Relaxed structures: I4/mmm In(101) on I4/mmm VNi3(101)

6 cells of In(101) on 4 of VNi3(101), with [010] along [1-3-1]; the film is strained by +0.5% and −4.0% in the plane and +3.1% along its normal. The learned potential PET-MAD placed the film on the substrate, for up to three pairs of terminations. DFT then relaxed up to 6 Å on each side of the interface, with the rest of the substrate held and the rest of the film rigid, and the same atoms of each slab alone.

The interface (In30Ni48V16), relaxed in r2SCAN+rVV10:
94
Lattice="5.226 3.9586 0 -3.484 7.9173 0 0 0 38.4" pbc="T T F"
Ni 1.742 2.549 6.982
Ni 0 6.508 6.982
Ni 3.483 6.508 6.982
Ni 1.742 10.466 6.982
Ni 0.001 0.959 7.758
Ni -1.741 4.917 7.758
Ni 1.743 4.917 7.758
Ni 0.001 8.876 7.758
V 0.001 3.353 8.384
V 3.486 3.353 8.384
V -1.74 7.311 8.384
V 1.743 7.311 8.384
Ni 1.742 1.735 9.269
Ni 0 5.694 9.269
Ni 3.484 5.694 9.269
Ni 1.742 9.652 9.269
Ni 0 0.143 10.029
Ni -1.742 4.101 10.029
Ni 1.742 4.101 10.029
Ni 0 8.06 10.029
Ni 0 2.511 10.777
Ni -1.742 6.47 10.777
Ni 1.742 6.47 10.777
Ni 0 10.428 10.777
V -0.001 4.861 11.566
V 3.483 4.861 11.566
V -1.743 8.819 11.566
V 1.741 8.819 11.566
Ni 1.742 3.255 12.333
Ni 0 7.214 12.333
Ni 3.484 7.214 12.333
Ni 1.742 11.172 12.333
Ni 0 1.659 13.115
Ni -1.742 5.618 13.115
Ni 1.742 5.618 13.115
Ni 0 9.576 13.115
Ni 0.003 4.011 13.905
Ni 3.488 4.013 13.907
Ni -1.742 7.968 13.902
Ni 1.74 7.972 13.892
V 1.748 2.425 14.668
V -0.01 6.378 14.659
V 3.495 6.372 14.653
V 1.741 10.328 14.657
Ni -1.741 4.767 15.45
Ni 0.023 0.813 15.463
Ni 1.739 4.77 15.474
Ni -0.012 8.735 15.456
Ni 0.008 3.173 16.25
Ni 3.507 3.186 16.246
Ni 1.742 7.141 16.187
Ni -1.757 7.131 16.26
Ni -0.032 5.541 17.027
Ni 3.507 5.553 17.009
Ni 1.735 9.491 17.008
Ni 1.78 1.601 17.065
V 0.007 7.863 17.735
V -0.002 0.061 17.782
V 1.759 3.906 17.757
V 3.472 7.913 17.751
Ni 1.758 6.317 18.434
Ni -0.023 2.458 18.605
Ni -1.887 6.376 18.618
Ni 0.15 10.386 18.602
In -0.036 5.069 19.798
In -1.498 8.887 19.807
In 3.243 4.897 19.899
In 1.741 8.345 19.914
In 1.782 10.965 20.837
In 0.054 2.595 21.277
In 1.026 5.323 22.675
In 0.91 8.342 22.746
In 2.122 2.233 23.339
In 3.947 4.703 23.292
In -1.845 7.054 23.331
In -1.526 3.956 23.51
In 0.893 1.163 26.061
In 3.506 3.143 26.061
In 0.602 4.462 26.061
In -2.301 5.782 26.061
In 3.215 6.442 26.061
In 0.312 7.761 26.061
In -0.157 2.691 28.774
In 2.456 4.671 28.774
In -0.447 5.99 28.774
In 2.166 7.969 28.774
In -0.737 9.289 28.774
In 1.876 11.268 28.774
In 1.71 2.934 31.526
In -1.193 4.254 31.526
In 4.323 4.913 31.526
In 1.42 6.233 31.526
In -1.484 7.553 31.526
In 1.129 9.532 31.526

The strained slab of I4/mmm In(101) alone (In30), relaxed in r2SCAN+rVV10:
30
Lattice="5.226 3.9586 0 -3.484 7.9173 0 0 0 24" pbc="T T F"
In -0.377 2.426 6.519
In 2.231 4.406 6.52
In -0.679 5.721 6.516
In 1.939 7.697 6.515
In -0.961 9.018 6.513
In 1.646 11.003 6.517
In 0.976 9.329 9.249
In 1.55 2.724 9.252
In -1.349 4.05 9.254
In 4.159 4.707 9.253
In 1.261 6.032 9.252
In -1.641 7.351 9.253
In 0.797 1.071 12.004
In 3.41 3.051 12.004
In 0.506 4.37 12.004
In -2.397 5.69 12.004
In 3.119 6.35 12.004
In 0.216 7.669 12.004
In -0.253 2.599 14.717
In 2.361 4.579 14.717
In -0.543 5.898 14.717
In 2.07 7.877 14.717
In -0.833 9.197 14.717
In 1.78 11.176 14.717
In 1.614 2.842 17.469
In -1.289 4.162 17.469
In 4.227 4.822 17.469
In 1.324 6.141 17.469
In -1.579 7.461 17.469
In 1.034 9.44 17.469

The interface (In30Ni48V16), relaxed in r2SCAN+rVV10:
94
Lattice="5.226 3.9586 0 -3.484 7.9173 0 0 0 38.4" pbc="T T F"
Ni 1.741 3.317 7.125
Ni -0.002 7.276 7.125
Ni 3.482 7.276 7.125
Ni 1.74 11.235 7.125
V -0.001 1.794 7.862
V -1.743 5.752 7.862
V 1.741 5.752 7.862
V -0.001 9.711 7.862
Ni -0.002 4.176 8.561
Ni 3.482 4.176 8.561
Ni -1.744 8.135 8.561
Ni 1.74 8.135 8.561
Ni 1.742 2.559 9.376
Ni 0 6.518 9.376
Ni 3.484 6.518 9.376
Ni 1.742 10.477 9.376
Ni 0 0.975 10.15
Ni -1.742 4.934 10.15
Ni 1.742 4.934 10.15
Ni 0 8.892 10.15
V -0.001 3.339 10.951
V 3.483 3.339 10.951
V -1.743 7.298 10.951
V 1.741 7.298 10.951
Ni 1.742 1.73 11.711
Ni 0 5.689 11.711
Ni 3.484 5.689 11.711
Ni 1.742 9.647 11.711
Ni 0 0.126 12.48
Ni -1.742 4.084 12.48
Ni 1.742 4.084 12.48
Ni 0 8.043 12.48
Ni 0 2.488 13.262
Ni -1.742 6.447 13.262
Ni 1.742 6.447 13.262
Ni 0 10.406 13.262
V 0.002 4.846 14.046
V 1.736 8.817 14.039
V 3.491 4.837 14.07
V -1.746 8.809 14.057
Ni 1.745 3.236 14.847
Ni -0.003 7.205 14.822
Ni 3.492 7.199 14.82
Ni 1.734 11.16 14.845
Ni 0 1.633 15.62
Ni -1.742 5.606 15.576
Ni 1.751 5.589 15.591
Ni -0.009 9.562 15.569
Ni 1.754 7.987 16.331
Ni 0.018 4.016 16.358
Ni 3.478 3.989 16.426
Ni -1.761 7.975 16.386
V 0.01 6.392 17.127
V 3.464 6.388 17.145
V 1.747 10.33 17.234
V 1.725 2.402 17.289
Ni 0.002 8.784 17.822
Ni -1.719 4.801 17.861
Ni 1.745 4.777 17.944
Ni -0.02 0.83 17.975
Ni -0.063 3.192 18.671
Ni -1.68 7.111 18.712
Ni 1.698 7.208 18.67
Ni 3.523 3.118 18.826
In 0.15 5.559 19.905
In 3.354 5.705 19.924
In -0.237 8.617 20.334
In 2.58 9.022 20.261
In 1.572 3.043 20.604
In -3.233 7.939 20.611
In 2.501 6.721 22.793
In -0.109 4.83 22.883
In 0.228 1.64 23.18
In 2.98 3.567 23.22
In -0.374 8.079 23.223
In 2.252 10.006 23.157
In 2.34 1.813 25.863
In -0.563 3.132 25.863
In 4.953 3.792 25.863
In 2.05 5.111 25.863
In -0.853 6.431 25.863
In 1.76 8.41 25.863
In 1.291 3.34 28.576
In -1.612 4.66 28.576
In 3.904 5.32 28.576
In 1.001 6.639 28.576
In -1.903 7.959 28.576
In 0.711 9.938 28.576
In 0.545 1.604 31.329
In 3.158 3.583 31.329
In 0.255 4.903 31.329
In -2.649 6.222 31.329
In 2.868 6.882 31.329
In -0.036 8.202 31.329

The interface (In30Ni48V16), relaxed in r2SCAN+rVV10:
94
Lattice="5.226 3.9586 0 -3.484 7.9173 0 0 0 38.4" pbc="T T F"
Ni -0.001 4.167 7.053
Ni 3.483 4.167 7.053
Ni -1.743 8.126 7.053
Ni 1.741 8.126 7.053
Ni 1.742 2.585 7.669
Ni 0 6.544 7.669
Ni 3.484 6.544 7.669
Ni 1.742 10.503 7.669
Ni 0 1.001 8.457
Ni -1.742 4.96 8.457
Ni 1.742 4.96 8.457
Ni 0 8.919 8.457
V -0.001 3.332 9.16
V 3.483 3.332 9.16
V -1.743 7.29 9.16
V 1.741 7.29 9.16
Ni 1.742 1.739 10.018
Ni 0 5.697 10.018
Ni 3.484 5.697 10.018
Ni 1.742 9.656 10.018
Ni 0.001 0.146 10.768
Ni -1.741 4.105 10.768
Ni 1.743 4.105 10.768
Ni 0.001 8.063 10.768
Ni 0.001 2.499 11.548
Ni -1.742 6.458 11.548
Ni 1.743 6.458 11.548
Ni 0 10.416 11.548
V 0 4.851 12.306
V 3.484 4.851 12.306
V -1.742 8.81 12.306
V 1.742 8.81 12.306
Ni 1.742 3.255 13.089
Ni 0 7.214 13.089
Ni 3.484 7.214 13.089
Ni 1.742 11.172 13.089
Ni -0.01 1.66 13.876
Ni -1.739 5.619 13.882
Ni 1.743 5.611 13.885
Ni 0.008 9.578 13.869
Ni -0.003 4.008 14.652
Ni 3.481 4.008 14.658
Ni -1.74 7.977 14.653
Ni 1.748 7.968 14.658
V 1.745 2.42 15.387
V 0.02 6.353 15.422
V 3.46 6.371 15.443
V 1.757 10.337 15.433
Ni -0.027 0.809 16.204
Ni -1.742 4.772 16.218
Ni 1.745 4.759 16.245
Ni 0.021 8.729 16.182
Ni 3.49 3.108 17.032
Ni -0.012 3.185 17.006
Ni -1.684 7.113 17
Ni 1.703 7.131 17.074
Ni 1.668 1.596 17.706
Ni 0.015 5.499 17.83
Ni 3.469 5.494 17.827
Ni 1.822 9.507 17.854
V -1.675 3.852 18.42
V 1.745 11.849 18.427
V 1.783 3.827 18.506
V -0.075 8.216 18.456
In -1.546 6.33 19.85
In 1.543 6.465 19.836
In 1.506 1.438 20.358
In 0.947 9.691 20.543
In 3.747 4.825 20.586
In -0.084 3.902 20.732
In -1.873 5.713 22.981
In 0.711 7.592 23.052
In 3.612 6.429 23.177
In 1.313 1.05 23.296
In 3.927 3.053 23.261
In 1.126 4.406 23.362
In 0.396 2.545 25.934
In 3.009 4.524 25.934
In 0.106 5.844 25.934
In -2.798 7.163 25.934
In 2.719 7.823 25.934
In -0.185 9.142 25.934
In 2.25 2.753 28.648
In -0.653 4.072 28.648
In 4.863 4.732 28.648
In 1.96 6.052 28.648
In -0.944 7.371 28.648
In 1.669 9.351 28.648
In 1.213 4.315 31.4
In -1.69 5.635 31.4
In 3.826 6.295 31.4
In 0.923 7.614 31.4
In -1.98 8.934 31.4
In 0.633 10.913 31.4
